Relaxed crystal structures

Mg3Al14O24 (Cm), relaxed in HSE06:
{"group": "Cm", "cell": {"a": 18.562, "b": 5.673, "c": 8.012, "beta": 114.63}, "sites": [["Mg", "2a", 0, 0, 0], ["Mg", "2a", 0.1727, 0, 0.4177], ["Mg", "2a", 0.507, 0, 0.7549], ["Al", "2a", 0.0912, 0, 0.7105], ["Al", "2a", 0.3333, 0, 0.3381], ["Al", "2a", 0.417, 0, 0.0468], ["Al", "2a", 0.5882, 0, 0.2079], ["Al", "2a", 0.668, 0, 0.6721], ["Al", "2a", 0.7521, 0, 0.3734], ["Al", "2a", 0.8398, 0, 0.085], ["Al", "2a", 0.9196, 0, 0.5442], ["Al", "4b", 0.0041, 0.2481, 0.3804], ["Al", "4b", 0.1732, 0.2454, 0.0374], ["Al", "4b", 0.3341, 0.242, 0.7231], ["O", "2a", 0.0774, 0, 0.4621], ["O", "2a", 0.0964, 0, 0.953], ["O", "2a", 0.2467, 0, 0.1357], ["O", "2a", 0.2674, 0, 0.633], ["O", "2a", 0.4137, 0, 0.8079], ["O", "2a", 0.4236, 0, 0.2988], ["O", "2a", 0.5818, 0, 0.4527], ["O", "2a", 0.5981, 0, 0.9875], ["O", "2a", 0.7518, 0, 0.126], ["O", "2a", 0.7558, 0, 0.624], ["O", "2a", 0.9066, 0, 0.76], ["O", "2a", 0.9244, 0, 0.3047], ["O", "4b", 0.0005, 0.2214, 0.6078], ["O", "4b", 0.0054, 0.2799, 0.1512], ["O", "4b", 0.1613, 0.252, 0.7936], ["O", "4b", 0.1713, 0.2809, 0.279], ["O", "4b", 0.3359, 0.2707, 0.4612], ["O", "4b", 0.3476, 0.253, 0.9654]]}

SiO2 (P3221), no spin, relaxed in HSE06:
{"group": "P3_221", "cell": {"a": 4.972, "c": 5.463}, "sites": [["Si", "3a", 0.4754, 0, "2/3"], ["O", "6c", 0.4161, 0.2583, 0.7934]]}
